Relaxed structures: amorphous As36Se57S7

A learned potential made each cell by melting and quenching, and DFT then relaxed it at 0 K.

A cell of the glass, with its volume free (36 As, 7 S and 57 Se atoms), relaxed in r2SCAN+rVV10:
100
Lattice="14.2855 0 0 0 14.2855 0 0 0 14.2855" pbc="T T T"
As 6.249 0.542 0.264
Se 9.312 0.416 0.67
As 11.699 0.81 0.915
Se 4.194 13.729 0.886
Se 12.836 6.363 1.111
As 10.596 11.833 1.275
As 14.07 4.275 1.355
Se 2.041 5.213 1.418
S 12.218 10.233 1.57
As 13.736 11.828 2.051
Se 11.159 2.761 2.248
Se 4.18 8.084 2.269
As 5.364 4.778 2.431
S 8.798 11.138 2.443
Se 7.396 6.147 2.458
S 10.307 7.821 2.65
Se 6.752 2.799 2.829
As 6.491 8.395 2.847
As 11.599 6.043 3.167
Se 0.699 10.238 3.38
As 2.589 11.708 3.613
Se 14.283 4.104 3.757
Se 12.438 13.034 3.795
Se 5.613 13.859 3.826
Se 4.936 1.82 3.994
As 12.669 2.245 4.078
Se 4.281 4.947 4.49
As 9.527 11.741 4.528
S 1.61 13.529 4.545
Se 9.291 14.152 4.581
As 9.774 8.509 4.744
Se 13.106 6.952 4.919
S 6.271 8.145 5.138
As 7.024 6.05 5.365
Se 3.629 10.405 5.379
Se 11.994 8.962 5.504
Se 7.308 11.402 5.54
As 14.067 12.664 5.599
Se 11.194 3.335 5.661
As 7.151 13.791 5.727
Se 9.453 6.403 5.822
As 1.796 9.4 6.648
Se 3.24 1.911 6.674
Se 13.802 0.451 6.806
Se 3.222 7.439 6.944
S 6.667 2.765 7.119
As 13.004 4.141 7.054
As 4.652 3.825 7.181
Se 11.165 12.097 7.221
Se 4.299 13.209 7.213
Se 1.598 5.869 7.443
As 11.462 0.204 7.577
Se 6.42 6.185 7.773
As 7.883 4.32 8.234
Se 11.969 5.977 8.222
As 4.499 11.061 8.291
Se 2.175 10.509 8.744
As 2.091 2.516 8.78
Se 9.678 8.877 8.801
Se 13.416 9.819 8.928
As 7.72 10.284 9.02
Se 12.816 2.81 9.138
As 4.639 0.049 9.332
Se 4.088 3.621 9.569
As 11.068 11.732 9.611
As 0.977 6.509 9.782
Se 2.303 0.384 9.892
As 11.089 4.389 9.85
Se 11.792 14.042 9.918
Se 8.644 12.276 10
Se 4.886 12.172 10.401
Se 7.161 4.178 10.542
As 12.944 8.305 10.563
Se 6.296 9.147 10.582
Se 3.075 7.291 10.683
Se 8.473 6.147 10.814
Se 10.385 8.674 11.028
Se 1.002 4.47 11.109
Se 12.03 5.202 11.917
As 0.385 11.318 11.875
As 3.003 5.41 12.194
As 13.968 0.538 12.282
Se 6.866 13.507 12.639
Se 13.812 9.238 12.651
As 9.85 5.771 12.81
As 7.243 8.629 12.796
Se 12.901 12.711 12.819
As 9.269 13.549 12.798
Se 12.227 1.939 13.139
S 5.54 7.153 13.23
As 2.867 13.626 13.172
Se 5.526 2.49 13.254
Se 9.301 3.48 13.307
Se 9.737 11.203 13.423
Se 2 11.409 13.709
Se 1.888 6.714 13.92
Se 1.217 0.824 14.12
Se 7.106 3.998 14.073
As 4.293 8.798 14.234
Se 6.26 10.256 14.277

A cell of the glass, with its volume free (36 As, 7 S and 57 Se atoms), relaxed in r2SCAN+rVV10:
100
Lattice="14.3109 0 0 0 14.3109 0 0 0 14.3109" pbc="T T T"
Se 12.9 8.005 0.237
As 0.094 11.449 0.387
Se 5.829 13.234 0.438
As 10.639 8.665 0.849
Se 7.515 10.223 0.805
Se 13.698 13.745 0.867
Se 3.416 0.631 1.335
S 9.694 6.631 1.331
Se 2.913 8.76 1.276
As 2.712 2.934 1.459
Se 5.08 6.155 1.702
Se 1.382 5.896 1.868
As 10.061 12.482 1.861
As 8.448 1.106 2.176
Se 0.475 2.505 2.334
As 3.877 10.712 2.277
S 8.109 11.492 2.478
Se 12.026 11.216 2.586
Se 9.247 3.302 2.725
As 0.688 0.144 2.76
Se 12.405 5.03 2.831
As 5.788 4.224 2.942
As 3.252 7.089 2.977
S 10.519 6.141 3.142
Se 11.031 9.194 3.174
As 14.043 6.736 3.414
Se 1.91 11.453 3.519
Se 10.065 14.208 3.515
Se 6.511 1.035 3.671
Se 5.134 9.642 4.085
Se 3.733 3.891 4.171
As 13.236 14.175 4.578
Se 1.567 9.555 4.804
Se 12.917 2.21 4.945
Se 6.981 5.149 4.884
Se 4.502 13.281 4.927
As 6.932 13.42 5.044
As 8.535 3.291 5.055
S 0.81 5.593 5.085
As 3.702 9.599 5.982
Se 10.345 4.421 6.218
Se 8.366 8.276 6.199
Se 10.014 11.337 6.243
As 4.677 3.403 6.304
Se 0.535 13.604 6.281
As 11.178 2.147 6.647
Se 3.876 11.93 6.727
Se 13.883 5.666 6.887
Se 2.443 2.584 6.953
As 13.688 11.585 6.951
Se 7.426 0.307 7.107
Se 11.691 8.297 7.431
Se 4.296 5.413 7.586
As 7.747 6.604 7.843
As 9.627 9.554 7.819
As 10.482 13.087 7.901
Se 12.996 2.407 8.17
Se 1.165 10.805 8.383
Se 0.631 6.873 8.625
As 6.966 12.76 8.598
As 4.322 0.837 8.824
As 2.666 4.093 8.833
Se 6.246 8.188 8.921
Se 12.489 12.252 8.956
As 11.352 6.612 9.177
Se 2.139 14.182 9.26
As 14.062 9.074 9.393
Se 9.285 2.266 9.632
S 9.182 7.092 9.574
Se 9.101 12.498 9.785
As 3.176 8.57 9.982
Se 4.153 2.748 10.264
Se 7.452 3.505 10.324
Se 5.879 14.041 10.354
As 12.301 2.815 10.452
Se 4.441 10.592 10.665
Se 0.329 2.49 10.902
As 6.197 6.877 10.958
S 1.204 8.707 11.128
Se 11.813 7.931 11.201
Se 11.778 0.647 11.417
Se 3.878 6.905 11.559
Se 2.135 13.993 11.598
As 9.452 1.084 11.736
As 1.58 11.676 11.674
As 8.258 4.656 12.341
Se 0.197 5.761 12.429
Se 7.117 8.544 12.433
Se 13.526 11.624 12.478
As 5.129 9.891 12.874
As 12.263 6.296 12.971
Se 9.851 3.096 13.139
As 0.129 3.439 13.099
As 6.885 11.71 13.21
Se 2.5 3.376 13.37
S 6.354 4.146 13.531
As 4.671 0.683 13.55
Se 6.667 2.011 14.049
Se 2.42 11.747 13.952
Se 9.972 13.024 14.019

A cell of the glass, with its volume free (36 As, 7 S and 57 Se atoms), relaxed in r2SCAN+rVV10:
100
Lattice="14.3059 0 0 0 14.3059 0 0 0 14.3059" pbc="T T T"
Se 2.01 3.761 0.519
S 12.471 3.227 0.572
As 9.86 13.149 0.755
Se 10.405 10.76 0.946
As 10.266 3.653 1.139
Se 1.635 12.445 1.118
As 3.638 11.066 1.218
Se 6.101 7.219 1.374
Se 6.764 10.171 1.434
Se 7.595 13.573 1.427
Se 6.347 3.522 1.632
As 1.96 1.636 1.667
Se 7.59 5.5 1.974
As 0.635 4.663 2.294
Se 4.279 1.285 2.402
Se 10.595 8.078 2.509
Se 2.142 6.446 2.973
As 12.958 13.157 3.023
Se 10.582 13.628 3.022
Se 13.297 10.727 3.076
Se 11.674 6.12 3.217
Se 2.993 9.894 3.177
As 4.575 3.472 3.314
S 5.401 12.383 3.546
Se 1.106 2.704 3.672
As 11.303 9.838 4.133
Se 2.118 13.285 4.646
As 3.783 11.516 4.812
As 6.931 13.514 4.975
As 1.036 6.544 5.122
Se 5.21 8.133 5.11
Se 5.6 2.494 5.272
As 10.84 6.581 5.429
Se 13.011 13.701 5.384
Se 8.085 11.474 5.538
S 7.689 5.372 5.72
Se 12.44 8.426 5.711
Se 1.677 8.775 5.881
As 0.432 12.093 5.9
S 2.753 5.469 6.131
As 7.379 7.588 6.08
Se 9.447 0.453 6.245
Se 11.972 4.786 6.593
As 5.849 4.407 6.701
As 9.825 12.507 6.922
As 3.716 8.16 7.049
Se 5.605 13.756 6.981
Se 1.096 2.911 7.378
As 10.073 3.524 7.372
Se 3.727 10.595 7.707
S 9.866 8.947 7.753
Se 11.407 1.626 8.005
Se 1.065 13.139 7.987
As 1.926 4.96 8.235
As 6.465 11.853 8.191
Se 6.511 7.567 8.3
Se 6.713 2.984 8.438
Se 14.238 6.436 8.352
As 1.224 8.323 9.145
Se 13.566 9.763 9.067
Se 8.62 12.567 9.061
Se 8.373 9.011 9.209
As 0.551 1.822 9.488
Se 12.295 13.122 9.504
Se 9.876 4.182 9.816
Se 12.675 2.734 9.867
As 0.051 11.937 9.854
As 6.973 4.831 10.018
Se 10.918 6.27 10.043
As 3.623 10.905 10.131
Se 5.269 12.654 10.181
Se 4.628 5.516 10.454
Se 4.856 8.91 10.691
As 3.573 2.221 11.037
Se 9.472 0.525 11.112
Se 1.463 3.416 11.073
As 9.107 7.39 11.11
Se 1.602 7.739 11.466
As 10.957 12.966 11.553
Se 6.992 3.445 12.013
Se 10.442 9.112 11.991
As 13.65 7.818 12.229
As 4.656 4.036 12.346
As 10.84 1.955 12.511
Se 0.894 0.374 12.677
S 7.995 11.414 12.705
Se 3.252 0.798 13.003
Se 13.452 11.501 13.006
As 1.45 12.349 13.048
Se 12.248 0.057 13.127
As 12.401 4.702 13.145
As 5.151 9.315 13.059
Se 6.113 7.103 13.319
Se 10.207 5.483 13.832
As 8.775 9.668 13.892
Se 13.683 9.416 14.049
Se 13.867 6.377 14.146
Se 2.985 9.216 14.078
S 9.346 1.974 14.26
As 6.438 12.044 14.251

A cell of the glass, with its volume free (36 As, 7 S and 57 Se atoms), relaxed in r2SCAN+rVV10:
100
Lattice="14.2566 0 0 0 14.2566 0 0 0 14.2566" pbc="T T T"
Se 11.985 5.37 0.168
S 4.603 3.265 0.628
Se 11.58 13.507 0.636
As 13.936 13.308 1.149
Se 10.92 3.556 1.152
Se 7.315 5.397 1.2
Se 1.679 7.117 1.246
Se 10.271 9.022 1.216
S 8.092 12.738 1.233
As 5.035 13.649 1.274
As 1.924 1.846 1.601
As 4.969 5.871 1.697
As 13.673 9.749 1.905
As 6.97 10.832 1.929
Se 2.709 13.833 1.868
Se 1.769 9.309 2.141
Se 5.3 8.235 2.464
Se 14.079 1.027 2.574
S 5.037 11.83 2.631
Se 5.972 0.944 2.909
Se 13.846 11.858 3.092
Se 9.254 1.425 3.182
As 7.884 13.741 3.302
As 11.044 8.603 3.492
Se 0.355 4.33 3.747
Se 10.829 6.218 3.671
As 11.373 0.462 3.905
Se 4.844 5.149 4.043
As 8.508 6.652 4.308
Se 3.364 2.286 4.536
As 1.582 6.216 4.679
As 5.55 7.364 4.666
Se 9 8.972 4.776
Se 11.987 2.372 5.248
Se 13.767 7.406 5.164
As 3.556 14.242 5.25
As 1.257 2.985 5.571
Se 3.501 8.323 5.668
Se 5.189 10.972 5.85
Se 10.669 13.439 5.855
Se 0.413 9.459 6.011
Se 8.719 5.637 6.47
Se 6.631 12.703 6.454
Se 0.01 13.986 6.468
Se 2.021 4.988 6.734
As 10.394 1.391 6.83
Se 5.303 0.374 6.899
As 12.68 10.444 6.907
S 2.114 0.093 7.042
As 10.713 6.809 7.176
Se 5.591 4.39 7.287
As 4.438 9.432 7.609
Se 11.927 4.797 7.701
Se 6.404 8.093 7.938
Se 13.923 12.187 7.987
Se 9.606 11.294 8.513
S 11.677 1.012 8.671
As 4.942 6.236 8.687
As 7.427 3.97 8.856
As 0.698 2.601 9.103
Se 12.766 9.393 9.09
As 13.418 5.838 9.314
Se 8.336 0.514 9.352
Se 9.777 7.251 9.385
Se 3.21 12.11 9.577
Se 2.945 3.225 9.775
As 7.504 11.379 9.775
As 3.16 0.782 9.938
Se 6.653 2.027 10.044
As 10.164 2.005 10.027
S 0.874 0.631 10.22
As 10.913 10.387 10.327
Se 2.526 8.708 10.409
Se 6.32 5.373 10.471
Se 13.631 3.856 10.687
As 11.362 6.037 10.75
As 1.51 10.914 10.839
Se 7.209 9.24 10.897
Se 12.167 12.311 11.247
As 4.449 12.301 11.716
S 1.228 7.606 11.826
Se 8.253 12.397 11.833
Se 4.289 0.418 12.1
Se 10.948 1.059 12.122
Se 8.992 4.572 12.248
Se 11.927 7.802 12.361
Se 4.453 6.398 12.905
As 8.158 10.207 12.891
Se 2.438 11.666 12.933
As 3.629 4.066 12.952
As 9.764 2.747 13.405
Se 1.158 2.045 13.531
As 2.73 8.005 13.496
As 11.478 11.536 13.468
As 6.658 3.874 13.71
Se 1.39 4.378 13.723
Se 13.678 10.575 13.861
As 10.245 7.024 13.954
Se 6.048 10.262 14.028
Se 7.764 1.765 14.197

A cell of the glass, with its volume free (36 As, 7 S and 57 Se atoms), relaxed in r2SCAN+rVV10:
100
Lattice="14.359 0 0 0 14.359 0 0 0 14.359" pbc="T T T"
Se 0.354 7.737 0.104
Se 8.312 11.419 0.083
As 4.724 1.261 0.188
Se 11.325 8.639 0.198
Se 4.087 7.865 0.389
As 6.648 9.668 0.378
As 1.033 10.046 0.354
Se 10.644 5.215 0.487
S 11.141 1.437 0.747
As 6.58 12.969 0.86
As 2.2 6.498 1.028
Se 13.468 11.229 1.275
Se 0.303 0.835 1.634
As 12.938 2.578 1.591
Se 5.193 11.136 1.639
As 10.972 7.106 2.037
S 7.861 8.663 2.024
Se 4.227 0.203 2.302
S 7.825 13.862 2.5
As 13.264 6.376 2.611
S 6.871 2.648 2.777
As 6.372 7.176 2.885
As 11.799 13.143 2.969
Se 2.018 3.253 3.063
Se 8.163 5.571 3.084
Se 2.33 6.923 3.425
Se 10.088 11.494 3.386
Se 3.615 4.942 3.524
As 6.24 0.652 3.626
Se 13.586 8.568 3.641
Se 11.1 0.971 3.833
As 7.009 4.078 4.533
Se 12.506 5.077 4.493
Se 13.155 12.826 4.935
Se 1.116 2.769 5.181
Se 6.537 7.904 5.175
Se 7.188 11.775 5.276
Se 8.983 3.345 5.729
Se 11.198 6.646 5.672
Se 3.697 10.452 5.71
As 9.538 11.563 5.748
As 12.867 8.376 5.931
As 11.959 0.27 6.003
Se 2.817 1.37 6.028
As 4.342 8.146 6.156
Se 0.477 7.146 6.629
As 4.178 3.16 6.908
Se 9.916 13.714 6.859
S 1.922 12.686 7.046
Se 6.06 1.699 7.065
Se 9.282 8.861 7.118
As 0.492 10.947 7.375
Se 6.397 12.478 7.382
As 7.582 3.471 7.704
Se 11.834 3.723 7.866
As 4.507 11.013 7.935
Se 8.325 6.824 8
Se 5.434 8.81 8.198
Se 13.462 2.156 8.525
As 1.662 4.303 8.585
As 0.912 14.024 8.601
Se 13.412 12.489 8.66
As 0.5 7.655 8.985
As 10.017 10.167 9.018
S 3.541 3.138 9.106
Se 8.793 2.024 9.191
Se 1.643 9.795 9.163
Se 2.51 6.366 9.458
As 11.571 6.847 9.606
Se 12.142 9.199 9.571
Se 10.374 3.676 9.701
Se 5.422 14.322 10.138
Se 0.21 3.321 10.25
As 9.126 6.839 10.22
Se 8.609 12.885 10.635
Se 1.756 13.239 10.713
Se 8.77 9.136 10.761
Se 6.19 3.765 11.013
Se 5.941 10.73 11.12
As 3.364 0.584 11.306
Se 5.56 7.399 11.466
Se 11.48 0.592 11.574
Se 12.396 6.178 11.763
As 6.502 12.993 11.83
Se 3.72 10.553 11.921
As 4.844 5.246 12.369
As 3.514 8.203 12.388
Se 0.266 10.636 12.514
S 11.377 11.548 12.464
As 7.986 4.148 12.59
As 9.985 13.352 12.593
As 10.792 2.365 13.079
As 10.508 6.882 13.115
Se 8.42 1.89 13.271
Se 3.59 13.782 13.422
As 13.248 12.388 13.471
As 1.049 1.643 13.822
Se 13.887 3.548 13.907
Se 6.377 4.954 14.214
Se 3.025 2.982 14.31

A cell of the glass, with its volume free (36 As, 7 S and 57 Se atoms), relaxed in r2SCAN+rVV10:
100
Lattice="14.1833 0 0 0 14.1833 0 0 0 14.1833" pbc="T T T"
As 4.728 8.603 0.104
As 0.691 10.158 0.12
S 1.348 7.854 0.236
As 0.312 2.281 0.278
Se 7.119 8.348 0.45
Se 6.763 4.691 0.459
As 3.056 13.378 0.665
Se 4.411 1.199 0.954
As 11.401 13.224 1.046
As 9.69 4.778 1.384
Se 4.843 11.9 1.384
As 6.239 13.916 1.505
Se 11.685 1.365 1.778
Se 10.181 9.908 1.796
As 2.225 4.75 1.909
As 12.16 8.446 1.883
S 1.261 2.735 2.274
S 4.104 8.214 2.279
Se 13.894 10.046 2.327
Se 9.326 13.106 2.339
Se 11.942 4.738 2.36
Se 14.088 13.702 2.618
As 9.449 1.302 2.721
Se 2.104 12.658 2.764
S 9.002 6.125 3.095
Se 4.125 4.454 3.428
Se 0.838 6.092 3.395
As 6.026 7.915 3.426
Se 7.042 10.171 3.566
As 9.31 9.273 3.957
Se 6.273 13.812 3.99
Se 7.092 3.445 4.209
As 10.905 5.751 4.289
Se 12.107 7.915 4.262
Se 3.648 2.42 4.549
Se 13.172 13.715 4.774
Se 9.897 1.156 5.069
As 5.845 1.613 5.205
As 1.231 4.852 5.386
As 0.742 1.068 5.514
Se 13.335 3.318 5.481
Se 4.716 8.019 5.484
Se 10.045 11.047 5.491
Se 8.931 3.258 5.666
Se 1.753 12.815 6.094
Se 8.075 7.04 6.395
Se 13.69 10.064 6.614
As 6.621 8.966 6.653
Se 0.495 6.644 6.772
As 5.111 11.768 6.805
As 11.318 9.548 6.903
Se 4.379 4.98 7.149
Se 7.117 12.866 7.523
Se 3.495 13.433 7.546
As 13.918 12.261 7.6
Se 2.664 9.413 7.711
Se 0.659 1.249 7.904
As 13.222 3.073 7.924
Se 10.638 5.224 7.879
Se 11.243 1.718 8.027
Se 6.34 2.416 8.352
As 3.978 2.958 8.442
As 9.375 7.087 8.463
Se 1.107 5.623 8.802
S 5.943 8.652 8.793
As 4.522 10.42 8.873
Se 11.24 10.778 8.985
As 3.503 6.198 9.053
As 6.898 0.263 9.411
As 8.906 10.364 9.431
As 1.073 9.478 9.57
As 8.983 3.801 9.665
Se 0.829 11.879 9.704
Se 7.85 5.868 9.946
S 4.906 13.924 10.277
As 11.324 1.674 10.522
Se 3.889 4.286 10.494
Se 9.017 12.317 10.923
Se 13.695 1.634 10.993
Se 10.808 3.864 11.297
Se 7.159 2.815 11.363
Se 8.867 8.908 11.381
Se 2.613 9.513 11.45
As 0.395 3.852 11.685
S 6.077 10.73 11.724
As 12.566 12.938 11.942
As 5.258 12.799 12.276
As 2.056 7.308 12.363
Se 11.436 10.887 12.642
As 8.121 10.863 12.709
Se 2.159 2.778 12.92
Se 13.068 9.236 12.938
Se 4.258 6.562 13.046
Se 7.265 13.685 13.078
Se 10.641 14.058 13.053
As 7.657 6.449 13.178
Se 7.94 2.925 13.555
Se 0.047 12.926 13.565
Se 13.396 4.332 13.734
Se 10.01 6.405 13.787
